Relaxed crystal structures

ZnSO4 (I-4), relaxed in r2SCAN:
{"group": "I-4", "cell": {"a": 4.904, "c": 7.461}, "sites": [["S", "2a", 0, 0, 0], ["Zn", "2c", 0, 0.5, 0.25], ["O", "8g", 0.1487, 0.2002, 0.1116]]}

ZnSO4 (P-43n), relaxed in r2SCAN:
{"group": "P-43n", "cell": {"a": 8.775}, "sites": [["Zn", "6c", 0.25, 0.5, 0], ["S", "6d", 0.25, 0, 0.5], ["O", "24i", 0.1555, 0.1147, 0.4206]]}

ZnSO4 (R-3), no spin, relaxed in r2SCAN:
{"group": "R-3", "cell": {"a": 13.888, "c": 15.303}, "sites": [["Zn", "18f", 0.2269, 1.0081, 0.0913], ["S", "18f", 0.2197, 0.2258, 0.1087], ["O", "18f", 0.1374, 0.2588, 0.1329], ["O", "18f", 0.1614, 0.103, 0.0979], ["O", "18f", 0.276, 0.2799, 0.026], ["O", "18f", 0.3015, 0.2606, 0.1792]]}

ZnSO4 (P-1), relaxed in r2SCAN:
{"group": "P-1", "cell": {"a": 9.194, "b": 9.315, "c": 9.356, "alpha": 100.8, "beta": 99.72, "gamma": 96.46}, "sites": [["Zn", "2i", 0.0833, 0.1796, 0.3896], ["Zn", "2i", 0.0984, 0.3829, 0.8143], ["Zn", "2i", 0.3575, 0.6144, 0.4038], ["S", "2i", 0.1217, 0.3814, 0.1763], ["S", "2i", 0.1376, 0.8597, 0.4085], ["S", "2i", 0.3236, 0.4251, 0.6313], ["O", "2i", 0.0034, 0.1862, 0.7033], ["O", "2i", 0.0229, 0.4742, 0.2491], ["O", "2i", 0.0901, 0.2292, 0.1998], ["O", "2i", 0.0923, 0.3746, 0.0165], ["O", "2i", 0.1121, 0.8367, 0.5555], ["O", "2i", 0.1803, 0.3616, 0.5291], ["O", "2i", 0.1894, 0.0172, 0.4168], ["O", "2i", 0.2548, 0.7758, 0.364], ["O", "2i", 0.2793, 0.444, 0.2417], ["O", "2i", 0.2981, 0.4447, 0.7853], ["O", "2i", 0.3758, 0.5711, 0.6014], ["O", "2i", 0.436, 0.3255, 0.6108]]}

ZnS2O7 (C2), relaxed in r2SCAN:
{"group": "C2", "cell": {"a": 6.645, "b": 8.035, "c": 4.596, "beta": 101.68}, "sites": [["Zn", "2a", 0, 0.353, 0], ["S", "4c", 0.1973, 0.0027, 0.4107], ["O", "2b", 0, 0.9096, 0.5], ["O", "4c", 0.128, 0.1612, 0.281], ["O", "4c", 0.2519, 0.8823, 0.2058], ["O", "4c", 0.344, 0.0209, 0.6892]]}

ZnSO4 (P-421c), no spin, relaxed in r2SCAN:
{"group": "P-42_1c", "cell": {"a": 9.205, "c": 12.985}, "sites": [["Zn", "2a", 0, 0, 0], ["S", "2b", 0, 0, 0.5], ["S", "8e", 0.7947, 0.0654, 0.184], ["Zn", "8e", 0.8109, 0.0571, 0.6948], ["O", "8e", 0.8259, -0.0052, 0.0841], ["O", "8e", 0.8698, -0.0253, 0.5641], ["O", "8e", 0.9019, 0.1833, 0.2027], ["O", "8e", 0.7997, 0.9571, 0.2678], ["O", "8e", 0.6463, 0.1246, 0.1805]]}
